Relaxed structures from a DFT study of C2 adsorbed on Ru(0001) precovered with 7.9 CO per nm²

They can include metastable forms and reference structures, such as a clean host or a free molecule. Learned potentials proposed many of the starting structures, and made any amorphous part.

A slab (C10O8Ru64), relaxed in rev-vdW-DF2 with the first 32 atoms held:
82
Lattice="10.8425 0 0 -5.4212 9.3898 0 0 0 22.5" pbc="T T F"
Ru 0 1.565 6
Ru 2.711 1.565 6
Ru 5.421 1.565 6
Ru 8.132 1.565 6
Ru -1.355 3.912 6
Ru 1.355 3.912 6
Ru 4.066 3.912 6
Ru 6.777 3.912 6
Ru -2.711 6.26 6
Ru 0 6.26 6
Ru 2.711 6.26 6
Ru 5.421 6.26 6
Ru -4.066 8.607 6
Ru -1.355 8.607 6
Ru 1.355 8.607 6
Ru 4.066 8.607 6
Ru 1.355 0.783 8.138
Ru 4.066 0.783 8.138
Ru 6.777 0.783 8.138
Ru 9.487 0.783 8.138
Ru 0 3.13 8.138
Ru 2.711 3.13 8.138
Ru 5.421 3.13 8.138
Ru 8.132 3.13 8.138
Ru -1.355 5.477 8.138
Ru 1.355 5.477 8.138
Ru 4.066 5.477 8.138
Ru 6.777 5.477 8.138
Ru -2.711 7.825 8.138
Ru 0 7.825 8.138
Ru 2.711 7.825 8.138
Ru 5.421 7.825 8.138
Ru 5.421 1.562 10.232
Ru -1.352 3.901 10.247
Ru 1.363 3.891 10.22
Ru 6.782 3.913 10.236
Ru 4.076 8.612 10.22
Ru 0.005 1.558 10.268
Ru 2.723 1.552 10.253
Ru 8.152 1.569 10.253
Ru 4.074 3.918 10.28
Ru 5.423 6.236 10.271
Ru -2.715 6.26 10.251
Ru 0.004 6.255 10.266
Ru 2.729 6.255 10.254
Ru -4.037 8.598 10.254
Ru -1.341 8.592 10.273
Ru 1.357 8.591 10.266
Ru 1.357 0.755 12.298
Ru 9.484 0.754 12.337
Ru 1.303 5.43 12.333
Ru 2.74 7.91 12.325
Ru 4.077 0.762 12.379
Ru 6.794 0.782 12.386
Ru 0.002 3.106 12.433
Ru 5.396 3.118 12.435
Ru 8.164 3.105 12.426
Ru -1.38 5.471 12.403
Ru 4.049 5.513 12.415
Ru 6.767 5.498 12.358
Ru -2.71 7.803 12.358
Ru 5.477 7.838 12.418
Ru 2.732 3.053 12.46
Ru 0.074 7.771 12.537
C 2.697 6.305 13.707
C 6.766 3.831 13.838
C 1.508 6.961 13.796
C -1.365 8.658 13.839
C -1.359 2.421 13.911
C 4.078 2.685 13.999
C 1.374 3.358 13.98
C 6.813 0.738 14.3
C -1.35 5.488 14.316
C 5.585 7.929 14.316
O 6.779 4.104 14.993
O -1.541 8.628 15.013
O 9.489 2.187 15.067
O 1.334 3.506 15.144
O 4.121 2.55 15.165
O 6.814 0.714 15.448
O -1.311 5.492 15.463
O 5.65 7.987 15.465

A slab (C10O8Ru64), relaxed in rev-vdW-DF2 with the first 32 atoms held:
82
Lattice="10.8425 0 0 -5.4212 9.3898 0 0 0 22.5" pbc="T T F"
Ru 0 1.565 6
Ru 2.711 1.565 6
Ru 5.421 1.565 6
Ru 8.132 1.565 6
Ru -1.355 3.912 6
Ru 1.355 3.912 6
Ru 4.066 3.912 6
Ru 6.777 3.912 6
Ru -2.711 6.26 6
Ru 0 6.26 6
Ru 2.711 6.26 6
Ru 5.421 6.26 6
Ru -4.066 8.607 6
Ru -1.355 8.607 6
Ru 1.355 8.607 6
Ru 4.066 8.607 6
Ru 1.355 0.783 8.138
Ru 4.066 0.783 8.138
Ru 6.777 0.783 8.138
Ru 9.487 0.783 8.138
Ru 0 3.13 8.138
Ru 2.711 3.13 8.138
Ru 5.421 3.13 8.138
Ru 8.132 3.13 8.138
Ru -1.355 5.477 8.138
Ru 1.355 5.477 8.138
Ru 4.066 5.477 8.138
Ru 6.777 5.477 8.138
Ru -2.711 7.825 8.138
Ru 0 7.825 8.138
Ru 2.711 7.825 8.138
Ru 5.421 7.825 8.138
Ru -4.07 8.61 10.229
Ru 1.381 8.632 10.232
Ru 5.41 1.547 10.297
Ru -0.005 1.559 10.251
Ru 2.737 1.562 10.275
Ru 8.141 1.573 10.252
Ru -1.364 3.908 10.258
Ru 1.37 3.903 10.264
Ru 4.072 3.908 10.255
Ru 6.786 3.908 10.262
Ru 0.018 6.233 10.272
Ru -2.704 6.253 10.271
Ru 2.719 6.261 10.255
Ru 5.425 6.254 10.253
Ru -1.362 8.611 10.251
Ru 4.08 8.6 10.253
Ru 6.818 0.795 12.308
Ru 2.725 3.106 12.32
Ru 8.143 3.128 12.313
Ru 1.38 5.45 12.315
Ru -2.787 7.79 12.333
Ru 0.075 7.791 12.311
Ru 1.365 0.817 12.396
Ru 9.461 0.802 12.426
Ru 5.412 3.048 12.42
Ru -0.005 3.176 12.409
Ru 4.048 5.434 12.405
Ru 6.778 5.426 12.421
Ru -1.34 5.561 12.442
Ru 2.654 7.829 12.419
Ru 5.453 7.811 12.382
Ru 4.063 0.719 12.451
C -1.327 8.489 13.71
C -1.332 7.125 13.781
C 5.476 2.356 14.2
C -0.023 3.768 14.225
C 3.748 5.046 14.243
C 1.589 1.061 14.273
C 9.222 1.091 14.288
C 6.998 5.117 14.285
C 2.26 7.794 14.28
C 5.439 7.772 14.286
O 5.543 2.044 15.315
O 0 4.047 15.348
O 1.714 1.199 15.413
O 9.075 1.253 15.424
O 3.574 4.834 15.368
O 7.127 4.939 15.419
O 2.028 7.768 15.411
O 5.435 7.755 15.439

A slab (C10O8Ru64), relaxed in rev-vdW-DF2 with the first 32 atoms held:
82
Lattice="10.8425 0 0 -5.4212 9.3898 0 0 0 22.5" pbc="T T F"
Ru 0 1.565 6
Ru 2.711 1.565 6
Ru 5.421 1.565 6
Ru 8.132 1.565 6
Ru -1.355 3.912 6
Ru 1.355 3.912 6
Ru 4.066 3.912 6
Ru 6.777 3.912 6
Ru -2.711 6.26 6
Ru 0 6.26 6
Ru 2.711 6.26 6
Ru 5.421 6.26 6
Ru -4.066 8.607 6
Ru -1.355 8.607 6
Ru 1.355 8.607 6
Ru 4.066 8.607 6
Ru 1.355 0.783 8.138
Ru 4.066 0.783 8.138
Ru 6.777 0.783 8.138
Ru 9.487 0.783 8.138
Ru 0 3.13 8.138
Ru 2.711 3.13 8.138
Ru 5.421 3.13 8.138
Ru 8.132 3.13 8.138
Ru -1.355 5.477 8.138
Ru 1.355 5.477 8.138
Ru 4.066 5.477 8.138
Ru 6.777 5.477 8.138
Ru -2.711 7.825 8.138
Ru 0 7.825 8.138
Ru 2.711 7.825 8.138
Ru 5.421 7.825 8.138
Ru 5.416 1.557 10.241
Ru 8.137 1.577 10.241
Ru -1.359 3.891 10.235
Ru 1.353 3.89 10.23
Ru -2.711 6.267 10.242
Ru -4.045 8.603 10.248
Ru 4.074 8.603 10.223
Ru 2.721 1.547 10.266
Ru 0.013 1.565 10.25
Ru 4.072 3.92 10.274
Ru 6.788 3.912 10.261
Ru 5.422 6.239 10.268
Ru 0.002 6.26 10.27
Ru 2.72 6.259 10.264
Ru -1.346 8.59 10.275
Ru 1.361 8.596 10.268
Ru 1.348 0.764 12.304
Ru 0.012 3.134 12.347
Ru 1.292 5.424 12.339
Ru 2.73 7.913 12.338
Ru 4.069 0.767 12.372
Ru 6.787 0.804 12.39
Ru 9.497 0.786 12.391
Ru 5.386 3.118 12.447
Ru 8.14 3.124 12.357
Ru -1.382 5.434 12.406
Ru 4.031 5.513 12.412
Ru 6.769 5.488 12.367
Ru -2.71 7.804 12.363
Ru 5.481 7.814 12.409
Ru 2.715 3.057 12.487
Ru 0.067 7.777 12.545
C 2.675 6.296 13.704
C 6.688 3.928 13.819
C 1.491 6.966 13.793
C -1.397 8.576 13.832
C 4.068 2.771 14.021
C 1.372 3.199 13.973
C 6.714 0.8 14.301
C 9.707 0.991 14.274
C -1.315 5.35 14.313
C 5.751 7.596 14.283
O 6.871 3.994 14.991
O -1.544 8.636 15.011
O 1.177 3.255 15.131
O 4.109 2.655 15.189
O 6.665 0.791 15.449
O 9.828 1.093 15.416
O 5.895 7.481 15.422
O -1.25 5.321 15.46

A slab (C10O8Ru64), relaxed in rev-vdW-DF2 with the first 32 atoms held:
82
Lattice="10.8425 0 0 -5.4212 9.3898 0 0 0 22.5" pbc="T T F"
Ru 0 1.565 6
Ru 2.711 1.565 6
Ru 5.421 1.565 6
Ru 8.132 1.565 6
Ru -1.355 3.912 6
Ru 1.355 3.912 6
Ru 4.066 3.912 6
Ru 6.777 3.912 6
Ru -2.711 6.26 6
Ru 0 6.26 6
Ru 2.711 6.26 6
Ru 5.421 6.26 6
Ru -4.066 8.607 6
Ru -1.355 8.607 6
Ru 1.355 8.607 6
Ru 4.066 8.607 6
Ru 1.355 0.783 8.138
Ru 4.066 0.783 8.138
Ru 6.777 0.783 8.138
Ru 9.487 0.783 8.138
Ru 0 3.13 8.138
Ru 2.711 3.13 8.138
Ru 5.421 3.13 8.138
Ru 8.132 3.13 8.138
Ru -1.355 5.477 8.138
Ru 1.355 5.477 8.138
Ru 4.066 5.477 8.138
Ru 6.777 5.477 8.138
Ru -2.711 7.825 8.138
Ru 0 7.825 8.138
Ru 2.711 7.825 8.138
Ru 5.421 7.825 8.138
Ru -0.002 1.575 10.25
Ru 8.159 1.57 10.246
Ru 4.079 3.905 10.246
Ru -4.078 8.602 10.245
Ru 1.363 8.612 10.226
Ru 2.726 1.553 10.277
Ru 5.406 1.563 10.289
Ru -1.36 3.928 10.264
Ru 1.367 3.908 10.252
Ru 6.773 3.887 10.26
Ru -2.707 6.252 10.276
Ru 0.008 6.25 10.274
Ru 2.714 6.253 10.254
Ru 5.419 6.269 10.251
Ru -1.348 8.619 10.261
Ru 4.079 8.613 10.252
Ru 9.475 0.773 12.31
Ru 5.403 3.124 12.327
Ru 8.129 3.134 12.311
Ru -2.837 7.78 12.349
Ru 0.096 7.801 12.338
Ru 5.452 7.812 12.314
Ru 4.061 0.743 12.428
Ru 1.306 0.757 12.403
Ru 6.802 0.847 12.407
Ru -0.053 3.147 12.399
Ru 2.74 3.082 12.41
Ru 6.767 5.426 12.446
Ru 1.366 5.458 12.413
Ru 4.084 5.479 12.396
Ru -1.356 5.576 12.423
Ru 2.694 7.859 12.391
C -1.361 8.527 13.675
C -1.363 7.163 13.759
C 0.948 0.306 14.22
C 6.567 1.418 14.211
C -0.663 3.034 14.202
C 2.883 2.728 14.275
C 7.119 5.175 14.296
C 1.216 5.458 14.311
C 4.217 5.519 14.295
C 2.797 8.219 14.261
O 0.756 0.06 15.336
O 6.446 1.722 15.323
O -0.977 2.954 15.315
O 2.963 2.562 15.415
O 7.321 5.028 15.425
O 4.277 5.546 15.447
O 2.863 8.402 15.4
O 1.123 5.473 15.46

A slab (C10O8Ru64), relaxed in rev-vdW-DF2 with the first 32 atoms held:
82
Lattice="10.8425 0 0 -5.4212 9.3898 0 0 0 22.5" pbc="T T F"
Ru 0 1.565 6
Ru 2.711 1.565 6
Ru 5.421 1.565 6
Ru 8.132 1.565 6
Ru -1.355 3.912 6
Ru 1.355 3.912 6
Ru 4.066 3.912 6
Ru 6.777 3.912 6
Ru -2.711 6.26 6
Ru 0 6.26 6
Ru 2.711 6.26 6
Ru 5.421 6.26 6
Ru -4.066 8.607 6
Ru -1.355 8.607 6
Ru 1.355 8.607 6
Ru 4.066 8.607 6
Ru 1.355 0.783 8.138
Ru 4.066 0.783 8.138
Ru 6.777 0.783 8.138
Ru 9.487 0.783 8.138
Ru 0 3.13 8.138
Ru 2.711 3.13 8.138
Ru 5.421 3.13 8.138
Ru 8.132 3.13 8.138
Ru -1.355 5.477 8.138
Ru 1.355 5.477 8.138
Ru 4.066 5.477 8.138
Ru 6.777 5.477 8.138
Ru -2.711 7.825 8.138
Ru 0 7.825 8.138
Ru 2.711 7.825 8.138
Ru 5.421 7.825 8.138
Ru -0.004 1.589 10.239
Ru 8.145 1.591 10.24
Ru 1.36 3.907 10.248
Ru 4.07 3.902 10.249
Ru 6.786 3.905 10.246
Ru -4.083 8.612 10.218
Ru -1.348 8.613 10.247
Ru 1.381 8.615 10.222
Ru 2.731 1.571 10.27
Ru 5.413 1.574 10.272
Ru -1.351 3.918 10.275
Ru -2.695 6.27 10.273
Ru -0.003 6.269 10.276
Ru 2.725 6.277 10.265
Ru 5.419 6.279 10.266
Ru 4.074 8.598 10.254
Ru -2.834 7.816 12.345
Ru 0.126 7.819 12.346
Ru 1.35 0.85 12.401
Ru 4.066 0.771 12.398
Ru 9.487 0.795 12.386
Ru 6.788 0.854 12.404
Ru 2.712 3.124 12.372
Ru 5.416 3.131 12.373
Ru 0.001 3.158 12.367
Ru 8.133 3.157 12.373
Ru 1.369 5.471 12.407
Ru 4.071 5.522 12.445
Ru 6.768 5.467 12.408
Ru 2.683 7.847 12.351
Ru 5.452 7.842 12.356
Ru -1.353 5.581 12.525
C -1.351 8.58 13.669
C -1.341 3.942 13.823
C 4.074 3.939 13.819
C -1.358 7.221 13.751
C 4.073 6.912 13.899
C 9.473 0.749 14.294
C 1.588 1.077 14.279
C 6.518 1.107 14.274
C 1.346 5.49 14.319
C 6.787 5.48 14.32
O -1.352 3.796 15.005
O 4.053 3.772 14.997
O 4.064 7.148 15.055
O 9.467 0.723 15.444
O 1.729 1.208 15.417
O 6.367 1.247 15.41
O 1.334 5.51 15.469
O 6.796 5.496 15.47

A slab (C8O8Ru64), relaxed in rev-vdW-DF2 with the first 32 atoms held:
80
Lattice="10.8425 0 0 -5.4212 9.3898 0 0 0 22.5" pbc="T T F"
Ru 0 1.565 6
Ru 2.711 1.565 6
Ru 5.421 1.565 6
Ru 8.132 1.565 6
Ru -1.355 3.912 6
Ru 1.355 3.912 6
Ru 4.066 3.912 6
Ru 6.777 3.912 6
Ru -2.711 6.26 6
Ru 0 6.26 6
Ru 2.711 6.26 6
Ru 5.421 6.26 6
Ru -4.066 8.607 6
Ru -1.355 8.607 6
Ru 1.355 8.607 6
Ru 4.066 8.607 6
Ru 1.355 0.783 8.138
Ru 4.066 0.783 8.138
Ru 6.777 0.783 8.138
Ru 9.487 0.783 8.138
Ru 0 3.13 8.138
Ru 2.711 3.13 8.138
Ru 5.421 3.13 8.138
Ru 8.132 3.13 8.138
Ru -1.355 5.477 8.138
Ru 1.355 5.477 8.138
Ru 4.066 5.477 8.138
Ru 6.777 5.477 8.138
Ru -2.711 7.825 8.138
Ru 0 7.825 8.138
Ru 2.711 7.825 8.138
Ru 5.421 7.825 8.138
Ru 5.419 1.567 10.233
Ru -2.722 6.267 10.234
Ru -4.055 8.605 10.243
Ru 4.053 8.603 10.243
Ru 0.004 1.573 10.256
Ru 2.715 1.561 10.257
Ru 8.139 1.575 10.251
Ru -1.353 3.897 10.252
Ru 1.346 3.914 10.254
Ru 4.07 3.913 10.255
Ru 6.791 3.912 10.274
Ru 5.433 6.248 10.253
Ru 0.009 6.262 10.269
Ru 2.709 6.261 10.283
Ru -1.354 8.598 10.271
Ru 1.362 8.589 10.267
Ru 1.341 0.768 12.293
Ru 4.051 5.514 12.303
Ru 2.694 7.793 12.324
Ru 4.059 0.798 12.398
Ru 6.786 0.763 12.381
Ru 9.516 0.816 12.426
Ru -0.012 3.128 12.37
Ru 2.73 3.119 12.446
Ru 5.393 3.113 12.426
Ru 8.144 3.132 12.368
Ru -1.359 5.478 12.393
Ru 1.37 5.525 12.368
Ru 6.778 5.49 12.368
Ru -2.734 7.815 12.368
Ru 0.023 7.809 12.37
Ru 5.426 7.802 12.425
C 1.42 3.793 13.838
C 6.667 3.92 13.821
C -1.522 8.711 13.821
C 3.999 2.543 13.977
C 6.792 0.647 14.287
C 9.796 1.097 14.285
C -1.366 5.494 14.303
C 5.579 7.547 14.303
O 1.254 3.967 15
O 6.84 3.96 14.995
O -1.433 8.569 14.996
O 4.049 2.446 15.149
O 6.782 0.59 15.437
O 9.966 1.25 15.418
O 5.662 7.407 15.447
O -1.368 5.505 15.452
